Relaxed structures: Pt3La on amorphous Al2O3

The learned potential PET-MAD made the oxide and the electrode by melting and quenching. DFT then relaxed the atoms toward forces of 0.1 eV/Å.

A periodic stack of oxide and electrode (Al58La15O87Pt44), relaxed in r2SCAN:
204
Lattice="10.5 0 0 0 10.5 0 0 0 26.203" pbc="T T T"
O 7.802 8.555 0.113
Al 10.118 3.442 0.462
O 7.138 5.812 0.705
O 2.091 6.017 0.658
Al 0.45 6.462 0.696
O 1.425 3.337 1.093
O 4.516 1.818 1.219
O 4.333 4.7 1.24
O 9.308 2.005 1.284
O 10.021 5.069 1.325
O 2.738 9.579 1.322
Al 5.155 0.001 1.466
O 6.798 3.333 1.469
O 6.925 0.351 1.572
Al 10.189 0.463 1.583
Al 7.513 9.133 1.837
O 0.436 7.83 1.873
O 5.718 8.706 1.912
Al 7.669 1.892 1.957
Al 5.117 3.288 2.031
O 1.185 1.092 2.146
Al 2.976 5.521 2.075
Al 2.033 8.363 2.383
O 9.207 9.75 2.443
Al 7.166 6.049 2.484
O 3.256 7.177 2.715
O 8.035 7.596 2.706
Al 1.596 2.872 2.825
Al 2.655 0.364 2.861
O 4.424 0.103 3.116
Al 9.776 4.871 3.076
Al 4.905 7.69 3.132
Al 9.682 8.065 3.221
O 8.057 4.788 3.312
O 2.425 4.494 3.44
O 5.663 6.144 3.368
O 0.034 3.365 3.521
O 7.713 2.028 3.704
O 5.503 3.487 3.724
O 1.794 9.517 3.737
O 10.198 6.365 3.818
O 2.611 1.831 3.888
Al 7.36 3.649 4.502
O 4.765 8.494 4.682
Al 5.165 10.22 4.687
O 10.022 0.856 4.788
Al 4.885 4.647 4.906
O 6.926 10.148 4.85
Al 8.157 0.887 4.991
O 10.137 8.542 5.003
Al 0.698 10.006 5.09
Al 10.293 2.646 5.151
O 3.731 5.899 5.431
Al 2.276 4.689 5.458
O 8.826 3.477 5.559
Al 10.123 6.692 5.556
Al 2.808 1.904 5.66
O 3.756 3.474 5.829
O 6.422 4.534 5.819
O 4.192 0.609 5.899
O 1.34 3.056 5.867
O 1.066 5.867 6.14
O 8.506 6.556 6.141
Al 4.37 7.432 6.077
O 1.728 0.304 6.331
O 5.964 7.167 6.736
O 3.062 8.341 6.801
Al 7.11 5.797 7.027
La 7.699 8.821 6.998
Pt 8.309 2.017 7.124
Al 3.285 10.08 7.224
La 5.523 2.676 7.655
La 1.61 6.896 8.4
La 0.578 1.209 8.692
Pt 5.885 10.298 8.73
Pt 3.441 1.337 9.156
Pt 8.574 3.749 9.204
Pt 8.415 6.421 9.192
Pt 9.695 8.715 9.239
Pt 8.33 0.746 9.318
Pt 6.105 4.935 9.253
Pt 3.478 4.056 9.569
Pt 3.62 9.22 9.561
Pt 0.757 4.13 9.858
Pt 4.139 6.603 9.935
La 6.73 8.292 10.82
Pt 1.349 8.572 10.82
Pt 5.469 2.857 11.159
Pt 9.581 2.481 11.297
Pt 4.767 0.258 11.438
Pt 7.416 4.698 11.523
Pt 2.093 5.89 11.522
Pt 9.842 10.324 11.461
La 2.331 2.487 11.776
Pt 9.544 7.698 11.814
Pt 7.317 0.912 11.881
Pt 10.014 5.07 12.122
Pt 3.751 8.168 12.1
Pt 1.979 10.201 12.825
La 4.718 5.284 13.004
Pt 7.836 6.43 13.422
Pt 0.096 1.462 13.545
Pt 1.614 4.27 13.77
La 8.101 3.047 13.882
La 1.088 7.284 14.006
Pt 5.775 7.976 14
La 4.913 0.967 14.125
La 8.459 9.543 14.144
Pt 3.427 9.053 14.677
Pt 9.735 5.178 14.865
Pt 2.254 2.01 15.216
Pt 0.949 10.126 15.354
Pt 5.788 3.511 15.726
Pt 3.418 4.495 15.73
Pt 9.541 1.254 16.12
Pt 4.223 6.978 16.169
Pt 5.553 9.371 16.333
La 7.107 6.428 16.392
Pt 6.933 1.216 16.556
Pt 10.37 8.144 16.752
Pt 4.173 1.206 16.926
Pt 8.226 3.564 16.935
Pt 1.833 6.3 16.995
Pt 8.127 9.403 16.959
La 0.889 3.298 17.305
Pt 9.801 5.705 17.463
La 2.629 9.266 17.63
La 5.172 3.438 18.577
Al 2.727 5.634 19.088
O 2.754 3.782 19.188
Al 8.665 4.5 19.364
O 6.938 5.068 19.467
O 3.807 8.773 19.702
O 6.936 10.267 19.778
O 8.402 2.717 19.94
O 4.294 5.778 19.911
O 0.271 3.555 20.044
O 9.564 8.383 19.967
Al 5.358 9.453 20.129
O 1.702 6.819 20.158
O 6.35 7.881 20.192
Al 7.942 8.824 20.219
Al 5.931 6.164 20.349
O 0.884 1.212 20.385
Al 7.331 1.385 20.407
Al 1.915 3.006 20.538
O 5.811 2.207 20.701
Al 10.472 7.12 20.666
Al 9.862 2.061 20.786
O 9.533 5.602 20.775
Al 2.916 7.883 20.923
O 8.719 0.732 21.431
O 2.957 1.852 21.49
O 4.933 10.354 21.597
Al 1.825 0.48 21.651
O 2.013 9.214 21.677
O 1.907 4.424 21.813
Al 0.09 4.514 21.75
Al 4.618 2.036 22
O 7.863 8.722 22.044
O 6.356 5.968 22.139
O 10.164 2.884 22.333
O 3.536 6.958 22.288
O 4.638 3.888 22.458
O 0.247 7.4 22.54
Al 3.312 5.15 22.565
Al 6.81 7.554 22.821
Al 8.594 10.181 22.862
Al 6.218 4.433 23.101
O 0.983 0.273 23.214
O 7.532 3.239 23.187
Al 1.062 8.915 23.207
Al 5.388 10.176 23.259
O 9.94 5.045 23.429
O 5.385 8.415 23.5
O 7.045 0.123 23.628
O 4.74 1.312 23.663
Al 9.629 6.706 23.819
Al 9.416 3.36 23.878
O 9.692 9.187 23.901
Al 3.894 7.414 24.1
O 9.123 1.371 24.182
Al 7.397 1.748 24.178
O 7.809 6.972 24.191
O 3.29 5.666 24.268
O 2.534 8.694 24.484
Al 0.31 0.945 24.735
O 5.943 4.728 24.846
O 0.464 2.807 25.071
O 3.668 3.251 25.337
O 2.078 0.942 25.487
Al 4.755 1.776 25.486
O 6.46 2.265 25.504
O 8.743 3.818 25.538
O 10.204 7.217 25.477
Al 4.286 5.077 25.61
O 4.966 6.974 25.566
Al 9.402 8.841 25.61
Al 2.112 2.685 25.829
Al 6.763 7.107 25.752
Al 2.917 9.918 25.794
O 4.633 10.414 25.853
Al 7.086 4.073 26.078
O 10.296 10.281 26.137

A periodic stack of oxide and electrode (Al58La15O87Pt44), relaxed in r2SCAN:
204
Lattice="10.5 0 0 0 10.5 0 0 0 27.4085" pbc="T T T"
Al 2.693 6.404 0.129
O 8.856 4.767 0.203
O 6.086 3.844 0.264
Al 0.193 0.97 0.371
Al 5.64 2.159 0.448
O 3.874 1.787 0.457
O 3.378 4.654 0.507
O 6.051 6.322 0.508
Al 3.375 0.045 0.616
Al 2.694 3.076 0.743
O 1.555 10.321 0.738
O 0.923 6.416 0.825
Al 0.927 8.354 0.963
O 9.568 8.541 0.973
Al 5.487 7.974 1.077
Al 7.221 5.099 1.169
Al 9.96 5.615 1.321
O 3.783 7.289 1.44
O 4.795 9.826 1.446
O 10.048 1.625 1.873
O 8.399 6.33 1.961
O 6.035 1.711 2.111
Al 8.379 8.434 2.391
O 2.245 2.854 2.452
O 7.967 10.223 2.502
O 0.109 4.566 2.59
O 6.481 8.218 2.567
Al 6.157 10.415 2.557
O 1.52 8.275 2.695
Al 0.459 2.844 2.797
O 7.088 4.47 2.87
Al 2.978 7.229 3.057
Al 9.133 0.912 3.405
Al 6.408 2.93 3.376
O 2.64 5.529 3.355
O 9.329 7.658 3.633
Al 3.077 3.874 3.727
Al 8.291 6.017 3.78
O 7.689 1.924 4.117
Al 0.349 8.434 4.124
O 10.279 2.19 4.248
O 4.717 3.245 4.229
Al 0.791 5.289 4.206
O 5.614 10.038 4.191
O 10.029 10.093 4.197
O 3.981 7.886 4.447
Al 5.851 8.194 4.389
O 9.502 5.189 4.789
O 7.096 6.917 4.754
O 1.672 3.807 4.856
O 1.026 6.861 4.909
O 1.297 9.092 5.578
Al 0.665 2.582 5.734
Al 7.731 1.981 5.915
Al 2.975 8.557 5.871
Al 10.234 10.161 6.045
Al 5.502 10.326 5.951
O 5.979 1.52 6.138
Al 4.787 2.886 6.062
O 6.366 8.771 6.187
Al 7.815 7.651 6.332
O 9.485 8.396 6.349
O 1.041 0.998 6.399
O 7.783 3.674 6.391
O 8.846 0.768 6.452
Al 9.306 4.841 6.539
O 3.801 10.042 6.474
Al 0.704 7.424 6.669
O 3.335 2.316 6.794
O 5.142 4.333 6.94
O 10.278 3.4 6.956
O 7.871 6.047 7.168
O 2.485 7.563 7.227
Al 2.586 0.793 7.318
O 10.453 6.009 7.385
Al 6.757 4.59 7.611
La 9.612 1.682 8.676
La 3.869 3.618 9.072
Pt 0.591 9.639 9.059
Pt 6.867 2.648 9.365
La 3.502 8.416 9.359
La 9.321 6.32 9.467
Pt 2.577 0.775 9.727
Pt 8.588 9.264 9.839
Pt 6.698 5.094 10.07
Pt 6.496 7.817 10.372
Pt 5.159 1.05 10.452
Pt 0.828 2.719 10.588
Pt 4.444 6.121 10.857
Pt 8.771 3.619 11.085
Pt 7.765 0.906 11.171
Pt 2.119 5.002 11.186
Pt 10.495 8.176 11.323
Pt 3.224 2.465 11.934
Pt 2.461 7.594 11.915
Pt 10.183 5.595 12.179
Pt 3.666 10.308 12.214
La 0.745 0.244 12.366
Pt 6.576 6.04 12.56
La 6.117 2.999 12.66
Pt 4.962 8.135 12.819
La 8.089 8.693 12.843
Pt 9.113 1.972 13.179
Pt 1.012 3.462 13.173
Pt 5.992 10.45 13.818
La 3.173 5.496 13.901
Pt 0.399 7.441 13.956
Pt 8.617 6.055 14.309
Pt 2.742 8.81 14.32
La 3.204 1.33 14.845
Pt 8.494 0.269 15.056
Pt 6.166 5.465 15.063
Pt 0.411 2.156 15.34
Pt 0.53 9.903 15.427
Pt 0.514 4.963 15.456
La 5.328 8.252 15.831
Pt 6.273 1.406 16.004
Pt 4.748 3.504 16.032
La 8.266 3.549 16.124
Pt 1.554 7.411 16.384
Pt 2.996 5.253 16.802
La 9.19 7.73 16.805
Pt 2.895 9.65 16.97
Pt 9.852 0.917 17.377
Pt 7.597 10.057 17.519
Pt 3.99 1.558 17.593
Pt 5.576 5.48 17.666
La 1.629 3.06 18.236
Pt 0.031 5.683 18.251
Pt 6.68 7.74 18.361
Pt 5.143 9.921 18.368
Pt 9.206 3.185 18.745
Pt 7.865 5.419 18.927
La 3.115 6.68 19.235
La 6.967 1.596 19.69
Al 10.21 0.782 19.769
O 0.671 2.162 20.411
O 3.385 8.699 20.436
O 0.434 9.729 20.356
Al 5.148 8.856 20.508
O 8.736 0.251 20.63
O 1.755 5.14 20.622
Al 6.057 5.13 20.709
O 4.303 5.306 20.747
Al 0.198 6.158 20.829
O 5.992 7.351 20.842
O 6.039 3.32 21.015
Al 1.897 9.249 21.129
O 9.31 7.378 21.194
Al 9.377 9.259 21.424
Al 7.552 7.245 21.637
O 1.432 7.566 21.643
Al 0.483 3.168 21.839
Al 3.082 4.728 21.835
O 5.249 9.762 21.991
O 6.939 1.208 22.25
O 10.325 4.869 22.288
O 2.154 3.286 22.405
O 7.012 5.69 22.364
O 7.781 8.836 22.409
O 2.29 10.398 22.473
Al 5.729 2.599 22.618
O 10.061 1.983 22.922
O 10.206 9.661 22.982
O 4.467 3.902 23.125
Al 6.739 10.089 23.076
Al 2.089 7.333 23.248
Al 4.031 10.111 23.208
O 4.404 1.417 23.329
Al 8.31 1.847 23.264
O 2.949 5.844 23.302
Al 0.86 0.465 23.509
O 7.165 3.19 23.639
Al 3.177 2.608 23.678
Al 7.026 4.913 23.94
Al 10.233 5.505 23.928
O 3.113 8.574 24.047
O 0.513 7.097 24.115
O 7.982 0.481 24.381
O 5.558 9.786 24.41
O 1.728 1.722 24.456
Al 10.191 8.682 24.461
Al 3.983 5.091 24.553
O 8.601 5.331 24.674
O 0.958 9.819 25.083
O 3.07 3.648 25.214
O 5.718 5.09 25.155
O 0.349 4.437 25.278
Al 1.429 3.067 25.537
O 8.947 8.296 25.536
Al 2.475 9.078 25.626
O 8.911 2.624 25.808
Al 8.072 1.181 25.974
Al 9.183 4.269 25.979
O 3.733 6.18 26.072
Al 5.629 9.988 26.115
O 3.838 9.963 26.405
O 6.383 1.081 26.646
Al 5.066 5.204 26.907
O 2.01 8.047 26.949
O 9.199 0.251 27
Al 8.542 9.04 26.986
O 1.22 2.474 27.227
O 6.678 8.93 27.189

A periodic stack of oxide and electrode (Al58La15O87Pt44), relaxed in r2SCAN:
204
Lattice="10.5 0 0 0 10.5 0 0 0 27.4222" pbc="T T T"
O 4.083 5.661 0.057
O 10.291 7.613 0.146
Al 5.934 8.857 0.227
O 5.915 0.068 0.29
O 7.007 4.462 0.252
Al 5.309 4.446 0.441
O 0.424 1.949 0.709
O 7.646 8.391 0.681
Al 0.735 3.718 0.852
Al 2.523 5.725 0.946
Al 5.78 1.604 0.975
O 4.526 8.3 1.094
O 0.335 9.869 1.229
O 7.497 2.029 1.477
Al 8.054 3.784 1.459
O 2.372 4.009 1.646
O 9.795 4.189 1.754
Al 0.324 8.124 1.887
O 1.796 7.006 1.955
Al 0.597 0.856 2.169
O 4.545 1.759 2.287
O 5.033 4.427 2.267
Al 7.803 7.988 2.401
Al 3.658 3.297 2.633
O 9.33 7.115 2.626
O 6.282 7.14 2.799
Al 4.644 7.931 2.774
Al 7.985 0.91 2.865
O 2.112 1.008 2.912
O 7.779 4.793 2.899
Al 6.188 5.405 3.219
O 7.659 9.595 3.191
Al 3.706 0.512 3.258
O 9.717 1.105 3.271
Al 9.513 5.363 3.317
O 3.74 6.72 3.724
O 0.803 8.474 3.726
O 4.365 9.407 3.694
O 0.825 5.388 3.782
Al 1.84 6.936 3.795
O 6.985 1.653 3.996
O 3.115 3.536 4.322
O 4.134 0.976 4.886
Al 1.463 4.125 4.885
O 6.123 5.458 4.95
Al 7.601 9.39 5.038
Al 9.935 1.297 5.148
O 0.224 2.913 5.069
O 9.008 5.136 5.21
Al 0.235 9.191 5.265
O 7.734 7.743 5.435
O 9.159 10.101 5.398
Al 3.894 2.506 5.601
Al 3.92 6.693 5.587
O 2.187 7.023 5.571
Al 4.598 9.822 5.568
Al 6.899 1.676 5.688
O 0.921 0.292 5.758
Al 7.648 6.095 5.822
O 6.374 10.384 5.902
O 8.579 2.218 6.085
O 5.575 2.856 6.17
O 4.805 8.086 6.158
Al 9.69 3.809 6.319
Al 5.634 4.602 6.422
O 0.994 4.867 6.443
O 4.011 5.17 6.539
O 0.052 8.061 6.588
O 2.634 2.389 6.755
Al 1.083 6.644 6.938
O 3.39 10.068 6.91
Al 2.029 0.723 7.129
O 6.987 5.282 7.295
La 2.352 4.023 8.449
La 4.469 8.733 8.546
La 9.602 9.244 8.456
Pt 9.92 3.428 8.763
Pt 10.059 6.026 9.16
Pt 2.052 6.895 9.205
Pt 0.715 1.075 9.276
Pt 3.439 1.161 9.392
Pt 8.541 1.341 9.544
La 7.117 4.527 9.609
Pt 5.987 1.707 9.912
Pt 4.251 5.822 10.194
Pt 8.161 7.5 10.444
Pt 6.982 9.849 10.401
Pt 0.319 8.076 10.869
Pt 4.275 3.408 11.033
Pt 5.676 7.686 11.342
Pt 1.899 2.208 11.389
Pt 2.984 7.892 11.497
La 4.109 0.207 11.886
La 0.236 5.216 11.869
Pt 0.72 10.382 12.08
Pt 7.568 5.643 12.25
La 8.506 1.488 12.463
Pt 6.147 3.506 13.085
La 8.828 8.101 13.247
Pt 6.407 9.46 13.271
Pt 3.549 2.787 13.52
Pt 0.83 3.065 13.545
La 4.027 5.794 13.605
Pt 1.2 7.679 13.565
Pt 8.729 4.006 14.025
Pt 3.685 8.749 14.017
Pt 6.62 5.692 14.813
La 0.831 0.045 15
Pt 0.975 5.408 15.036
Pt 8.086 10.444 15.208
La 5.063 0.623 15.262
Pt 5.191 3.578 15.675
Pt 10.232 7.707 15.917
Pt 7.48 7.914 15.896
Pt 7.746 2.468 15.959
Pt 10.421 2.888 16.039
Pt 2.507 3.383 15.964
Pt 4.925 7.669 16.142
Pt 2.327 7.539 16.185
La 8.92 5.302 17.022
Pt 1.633 1.263 17.445
Pt 3.627 9.714 17.381
Pt 4.142 1.984 17.567
Pt 6.157 5.869 17.623
Pt 8.811 9.451 17.559
Pt 6.453 0.577 17.743
La 3.306 5.318 17.829
Pt 0.955 9.306 17.774
Pt 6.418 3.348 18.203
La 9.208 1.635 18.434
Pt 9.764 7.286 18.796
La 6.579 8.386 19.228
Al 7.471 4.004 20.255
O 2.424 5.313 20.34
O 9.022 3.155 20.361
O 4.083 7.915 20.476
O 5.644 10.28 20.683
Al 2.641 6.984 20.854
O 1.187 7.935 20.852
O 1.04 2.625 21.143
Al 9.08 6.865 21.077
O 10.388 0.259 21.236
O 7.692 5.607 21.209
Al 4.245 9.459 21.316
Al 1.192 9.579 21.334
O 2.744 10.473 21.266
O 8.101 0.967 21.536
Al 6.383 1.151 21.495
Al 9.796 2.087 21.53
O 6.347 3.014 21.489
Al 2.014 4.067 21.501
O 8.324 8.462 21.459
O 3.465 2.918 21.567
Al 2.311 1.575 21.869
Al 8.912 9.991 22.019
Al 4.886 3.712 22.144
O 5.064 5.456 22.241
Al 6.804 5.703 22.724
O 9.962 6.512 22.659
O 2.658 6.849 22.651
O 4.462 8.884 23
O 5.614 0.899 23.082
Al 1.006 7.381 23.144
O 0.984 9.159 23.088
O 9.799 2.67 23.178
Al 4.372 6.992 23.239
O 1.928 4.176 23.327
O 1.663 1.328 23.488
O 6.234 7.107 23.595
O 9.251 10.317 23.752
O 7.899 4.922 23.887
O 4.827 3.513 23.955
Al 0.545 0.044 24.221
Al 8.677 3.36 24.327
Al 4.975 9.999 24.347
Al 5.728 2.061 24.399
Al 0.856 2.873 24.389
Al 9.508 5.928 24.378
Al 3.281 4.38 24.52
O 7.497 2.04 24.845
O 3.902 6.064 24.806
O 0.608 6.748 24.805
O 6.75 9.645 24.859
Al 6.913 7.851 24.99
Al 8.166 0.287 25.065
O 10.024 4.269 25.065
O 4.607 1.058 25.287
O 0.11 1.516 25.413
O 8.562 7.388 25.391
O 4.009 8.964 25.524
O 2.532 3.157 25.59
O 0.97 9.648 25.736
Al 4.133 7.12 26.298
Al 3.488 1.865 26.398
O 5.883 7.544 26.373
Al 2.569 9.389 26.422
Al 0.904 6.778 26.506
O 9.022 10.206 26.513
O 2.443 7.584 26.833
Al 0.336 0.497 26.907
Al 8.943 8.451 26.87
O 2.542 0.549 27.072
O 4.807 2.777 27.342
O 1.174 5.209 27.294

A periodic stack of oxide and electrode (Al58La15O87Pt44), relaxed in r2SCAN:
204
Lattice="10.5 0 0 0 10.5 0 0 0 27.5333" pbc="T T T"
O 4.465 3.098 0.162
O 7.73 9.933 0.215
Al 9.151 5.569 0.448
O 5.431 7.8 0.404
Al 3.68 1.611 0.544
O 4.793 0.182 0.621
Al 1.957 6.062 0.605
O 8.561 3.848 0.727
Al 6.039 3.581 0.802
Al 3.965 8.904 0.809
O 1.003 9.813 0.783
Al 9.645 9.896 0.768
O 9.824 1.178 0.902
O 7.978 6.663 0.979
Al 6.505 0.333 1.09
O 6.875 2.05 1.059
O 0.26 5.543 1.126
Al 1.167 1.019 1.372
O 2.692 7.522 1.397
Al 6.394 6.75 1.567
O 5.549 5.124 1.726
Al 8.875 2.4 1.815
O 2.944 1.823 2.127
O 2.38 4.993 2.215
O 9.36 9.309 2.382
O 0.14 2.89 2.551
Al 0.665 4.613 2.646
O 3.841 9.316 2.607
Al 4.028 5.169 2.787
O 6.625 10.067 2.757
O 1.063 0.408 3.054
Al 2.801 7.954 3.105
O 6.71 7.469 3.201
O 8.114 2.053 3.322
Al 7.91 8.832 3.263
O 4.088 6.758 3.565
Al 3.548 2.318 3.695
Al 5.055 9.996 3.668
Al 0.002 9.638 3.821
O 4.384 3.88 3.919
O 4.961 1.228 4.021
Al 0.59 1.839 3.98
O 10.364 5.07 4.09
O 1.42 8.346 4.201
Al 6.805 1.624 4.365
O 2.024 2.732 4.621
Al 5.528 7.251 4.563
O 9.064 8.693 4.609
O 10.132 0.685 4.904
O 5.088 8.89 5.014
O 6.574 3.063 5.332
O 7.271 0.382 5.529
Al 5.208 4.176 5.62
O 2.086 5.899 5.609
O 5.708 5.874 5.587
Al 10.029 5.233 5.761
Al 1.418 7.482 5.847
Al 2.15 4.165 5.86
Al 8.887 0.644 6.143
Al 8.941 8.17 6.284
O 10.245 6.929 6.372
O 7.293 7.656 6.404
O 3.728 3.811 6.515
O 8.422 5.037 6.469
Al 7.648 3.457 6.704
O 0.551 4 6.696
O 8.908 2.251 6.932
O 9.453 9.701 7.01
Al 6.856 6.054 7.143
O 1.574 8.705 7.122
O 6.261 4.299 7.392
La 5.73 9.352 7.414
O 0.831 1.141 7.598
Al 10.472 2.677 7.9
Al 0.505 9.921 7.942
Pt 3.29 7.788 8.296
Pt 2.778 1.243 8.696
La 4.449 3.964 8.794
Pt 5.345 1.058 9.021
La 0.174 6.189 9.128
Pt 8.062 7.771 9.343
Pt 5.534 6.889 9.402
Pt 7.773 10.435 9.604
Pt 9.615 3.482 10.027
Pt 1.773 3.595 10.135
Pt 7.564 5.243 10.11
Pt 10.176 9.255 10.173
Pt 7.141 2.586 10.392
Pt 3.129 6.064 10.435
La 2.939 9.399 10.647
Pt 1.019 1.094 10.835
Pt 3.776 2.013 11.104
Pt 5.878 0.317 11.491
Pt 0.851 7.428 11.665
Pt 5.008 8.071 12.028
La 8.944 0.973 12.083
La 5.208 4.744 12.178
La 8.077 7.289 12.231
Pt 8.314 4.053 12.532
La 0.948 4.219 12.696
Pt 2.832 6.479 13.196
Pt 3.945 10.445 13.354
Pt 1.446 0.938 13.507
Pt 3.916 2.581 13.641
Pt 6.608 9.7 13.701
Pt 9.654 2.657 14.5
La 0.729 8.643 14.542
Pt 6.694 5.389 14.617
Pt 9.283 5.321 14.795
Pt 8.76 0.099 14.873
La 6.642 2.436 14.918
La 4.725 7.845 14.992
Pt 8.264 7.873 15.018
Pt 4.059 4.888 15.094
Pt 1.948 3.056 15.288
Pt 1.42 5.71 15.35
Pt 0.605 0.923 16.062
La 3.624 0.671 16.406
Pt 6.764 9.77 16.578
Pt 10.02 6.754 16.993
Pt 10.322 4.004 17.062
Pt 5.625 5.943 17.082
Pt 8.874 1.682 17.208
Pt 9.614 9.356 17.156
Pt 1.883 8.832 17.301
Pt 4.524 3.488 17.396
Pt 6.318 1.686 17.651
Pt 4.55 8.465 17.686
Pt 7.571 7.568 17.791
La 2.677 5.936 17.947
Pt 2.094 2.786 18.01
La 7.53 4.546 18.703
La 0.508 0.544 19.198
Al 0.105 4.436 19.496
Al 9.211 7.37 19.607
O 1.51 5.449 19.936
O 9.293 5.6 19.988
O 10.457 8.537 20.271
O 0.016 2.959 20.491
O 9.137 0.536 20.722
O 3.67 4.128 20.744
O 2.061 1.017 21.04
O 8.171 7.987 21.13
Al 2.732 2.674 21.207
O 7.871 3.317 21.215
O 6.367 5.626 21.151
Al 9.185 2.186 21.307
Al 2.23 5.381 21.511
Al 8.873 9.566 21.623
Al 4.827 4.944 21.709
Al 0.924 8.3 21.682
O 2.581 8.913 21.788
Al 6.988 7.083 21.998
Al 3.148 0.165 22.101
O 3.716 6.272 22.115
Al 7.266 4.476 22.294
O 1.067 6.626 22.274
O 3.888 1.824 22.402
O 1.964 3.824 22.479
O 5.727 8.005 22.74
O 10.336 9.297 22.742
Al 3.865 7.967 22.77
O 7.59 10.094 22.807
O 5.691 3.87 22.902
O 9.273 1.869 23.097
O 4.295 9.841 23.152
O 7.66 5.946 23.295
Al 6.019 9.701 23.542
Al 4.948 2.382 23.709
Al 0.481 6.028 23.798
O 9.871 4.684 23.876
Al 8.005 0.98 24.066
O 6.221 1.202 24.116
Al 2.292 3.73 24.214
Al 9.916 2.999 24.292
O 3.136 7.945 24.433
O 9.957 7.336 24.489
Al 10.163 9.171 24.485
O 1.94 5.416 24.571
O 1.073 2.532 24.833
O 3.939 3.446 24.849
Al 8.526 6.296 24.834
O 3.325 0.754 25.002
O 8.698 10.08 25.034
Al 3.748 9.554 25.13
O 5.526 9.139 25.278
O 8.558 2.506 25.363
O 0.981 9.957 25.392
O 4.749 6.186 25.629
Al 2.888 6.529 25.619
Al 1.774 1.073 25.659
O 7.464 7.501 25.716
Al 5.725 7.553 26.113
O 8.882 5.248 26.223
Al 4.496 4.409 26.328
Al 8.191 8.998 26.355
Al 8.04 3.7 26.512
O 1.505 7.104 26.646
O 6.354 4.173 26.65
O 3.142 9.115 26.785
O 9.811 8.686 26.941
Al 1.26 8.833 26.892
O 3.028 5.208 26.998
O 2.048 1.502 27.351
